Relaxed surfaces of GeBi3MoVO12 (P1)

Miller indices refer to the conventional cell with roughly a = 5.1 Å, b = 8.9 Å, c = 5.4 Å, alpha = 88.8°, beta = 91.4°, gamma = 89.8°. A slab's termination, or an adsorbate's site, needn't be the most stable one. Unless it was free, the lattice is the bulk crystal's, which may come from another functional.

A (010) slab (6 Bi, 2 Ge, 2 Mo, 24 O and 2 V atoms), relaxed in r2SCAN with the first 16 atoms held:
36
Lattice="5.061 0 0 -0.1287 5.3973 0 0 0 31.0065" pbc="T T F"
O 1.222 0.894 12.024
O 3.753 4.555 11.971
O 3.765 1.832 12.85
O 1.236 3.617 12.902
Bi 2.464 5.395 13.624
V 4.991 2.752 13.739
O 4.105 3.78 14.716
O 0.705 1.757 14.857
O 1.321 4.592 16.15
O 3.541 0.872 16.223
Bi 4.888 2.55 16.957
Mo 2.415 0.006 17.33
O 1.594 1.58 17.93
O 3.354 4.107 18.011
O 4.147 1.38 18.901
O 0.93 4.541 18.88
O 3.697 0.821 7.226
O 1.254 4.66 7.209
Mo 2.541 0.028 8.244
Bi -0.047 2.732 8.468
O 1.699 1.428 9.082
O 3.262 4.013 9.053
O 4.246 1.29 10.04
O 0.731 4.196 10.026
Ge 0.03 0.043 11.012
Bi 2.477 2.71 11.207
Ge 0.098 0.268 19.87
Bi 2.507 2.879 20.101
O 3.817 4.793 20.84
O 1.302 1.092 20.867
O 3.811 2.075 21.751
O 1.396 3.796 21.871
Bi 2.773 0.152 22.569
V -0.016 2.988 22.709
O 4.209 4.19 23.553
O 0.584 1.91 23.745

A (021) slab (9 Bi, 3 Ge, 3 Mo, 36 O and 3 V atoms), relaxed in r2SCAN with the first 23 atoms held:
54
Lattice="5.061 0 0 -0.2854 13.8173 0 0 0 27.0002" pbc="T T F"
O 0.549 8.571 11.402
O 3.326 4.21 11.868
O 3.385 7.016 11.883
O 1.222 0.05 12.135
Mo 2.259 5.642 12.177
Bi 2.466 2.033 12.567
O 3.948 10.214 12.59
O 0.902 3.986 12.814
Bi 2.307 12.153 12.789
O 3.765 0.24 13.37
Bi 4.731 7.833 13.521
O 1.437 6.465 13.647
O 1.164 9.917 14.211
Ge 4.964 4.196 14.266
O 3.991 5.689 14.263
O 3.753 2.892 14.442
V 4.991 0.376 14.643
O 1.236 1.576 14.555
O 0.42 12.713 14.863
O 3.198 8.351 15.329
O 3.256 11.158 15.343
O 1.093 4.191 15.596
Mo 2.13 9.783 15.638
O 1.541 1.689 7.252
O 3.77 2.783 8.431
O 3.217 13.814 8.456
Mo 2.499 1.497 8.614
Bi 2.41 11.858 9.248
O 0.876 13.638 9.415
O 4.008 10.231 9.733
O 1.649 2.371 10.101
Bi 4.884 3.569 10.156
Ge 0.098 0.088 10.774
O 1.262 5.735 10.791
O 4.253 1.62 10.932
O 3.552 12.689 10.95
O 1.228 11.258 11.059
V -0.167 10.053 11.178
Bi 2.356 6.184 15.958
O 4.17 0.587 16.079
Bi 2.457 2.558 16.239
O 0.827 8.177 16.335
O 3.593 4.416 16.844
Bi 4.551 11.808 16.929
O 1.277 10.71 17.024
O 3.83 9.879 17.619
Ge 4.846 8.448 17.744
O 3.558 7.178 17.864
O 1.195 5.625 18.057
O 0.402 2.943 18.222
V 4.835 4.451 18.161
O 0.768 8.266 19.182
Bi 2.237 6.741 19.482
O 4.014 4.815 19.55

A (011) slab (9 Bi, 3 Ge, 3 Mo, 36 O and 3 V atoms), relaxed in r2SCAN with the first 18 atoms held:
54
Lattice="5.061 0 0 -0.1567 10.2758 0 0 0 27.9536" pbc="T T F"
O 1.293 5.455 11.943
Bi 2.466 1.32 12.393
O 3.326 3.604 12.468
O 3.609 9.636 12.546
Mo 2.259 4.848 13.242
O 0.902 3.075 13.283
O 3.385 6.242 13.427
O 0.549 7.868 13.498
V 4.835 9.335 13.789
O 1.236 0.219 14.111
O 3.753 1.497 14.448
Ge 4.964 2.783 14.721
O 1.437 5.129 14.902
O 3.991 4.19 15.222
Bi 4.731 6.459 15.245
O 3.948 9.014 15.17
Bi 2.464 0.498 16.01
O 1.093 2.332 15.972
O 1.377 2.604 7.197
O 3.42 0.694 7.746
O 4.236 7.384 7.709
Bi 2.484 8.957 7.901
Mo 2.373 2.042 8.418
O 3.647 3.311 8.564
O 1.129 0.226 8.756
O 0.588 5.184 8.764
V -0.07 6.694 9.051
O 1.342 7.753 9.471
O 3.657 9.117 9.809
Ge 0.051 0.068 10.137
O 1.562 2.462 10.111
Bi 4.842 3.704 10.306
O 3.944 6.431 10.379
O 4.143 1.449 10.659
Bi 2.482 7.934 11.333
O 1.02 9.856 11.428
O 1.154 8.256 16.608
Bi 2.335 4.077 16.865
O 3.114 6.358 17.083
O 3.638 2.124 17.362
Mo 2.054 7.584 17.906
O 0.761 5.864 17.98
O 3.223 9.008 18.081
O 0.434 0.346 18.478
V 4.758 1.857 18.678
O 1.092 2.979 18.896
O 3.544 4.383 19.128
Ge 4.766 5.684 19.387
O 1.131 8.001 19.496
O 3.667 7 19.754
Bi 4.408 9.057 19.849
O 3.901 1.693 20.092
Bi 2.167 3.652 20.557
O 0.695 5.154 20.74

A (10-1) slab (9 Bi, 3 Ge, 3 Mo, 36 O and 3 V atoms), relaxed in r2SCAN with the first 20 atoms held:
54
Lattice="7.3115 0 0 0.1603 8.8603 0 0 0 25.5721" pbc="T T F"
O 4.898 0.943 10.811
O 1.662 3.632 11.026
O 3.496 7.786 11.955
O 7.306 1.753 12.066
O 3.797 5.052 12.176
Bi 5.161 2.523 12.447
V 1.501 2.639 12.361
Mo 5.048 6.231 12.356
Bi 1.282 5.856 12.461
O 6.447 5.12 12.589
O 3.021 1.798 12.731
O 7.231 7.797 12.727
O 1.29 3.742 13.618
O 5.41 0.852 13.945
O 4.811 6.891 14.027
Ge 7.043 8.738 14.229
Bi 3.329 8.82 14.24
O 1.758 6.805 14.431
O 1.001 0.897 14.546
O 5.076 3.587 14.761
O 5.666 3.731 7.31
O 1.178 7.51 7.612
O 3.171 5.176 8.375
O 3.926 1.997 8.45
V 5.444 2.802 8.626
O 0.562 5.043 8.655
Bi 5.195 5.87 8.707
Mo 1.747 6.353 8.729
Bi 1.846 2.728 8.918
O 6.967 1.862 8.971
O 3.636 7.628 9.105
O 5.256 4.013 9.881
O 2.013 0.939 10.257
O 1.325 6.971 10.395
Bi 7.046 0.085 10.532
Ge 3.622 8.743 10.47
O 5.65 6.865 10.689
O 6.808 7.875 15.775
O 3.452 1.657 15.976
Bi 1.121 2.538 16.082
O 7.299 5.121 16.064
V 4.972 2.69 16.153
Mo 1.386 6.224 16.207
Bi 5.067 5.906 16.367
O 3.324 7.853 16.359
O 6.451 1.809 16.471
O 2.638 5.041 16.469
Ge 3.127 0.417 17.395
O 4.861 3.807 17.358
O 1.552 1.114 17.674
O 1.189 7.078 17.727
Bi 6.638 8.559 18.025
O 5.599 6.788 18.14
O 4.493 0.68 18.364
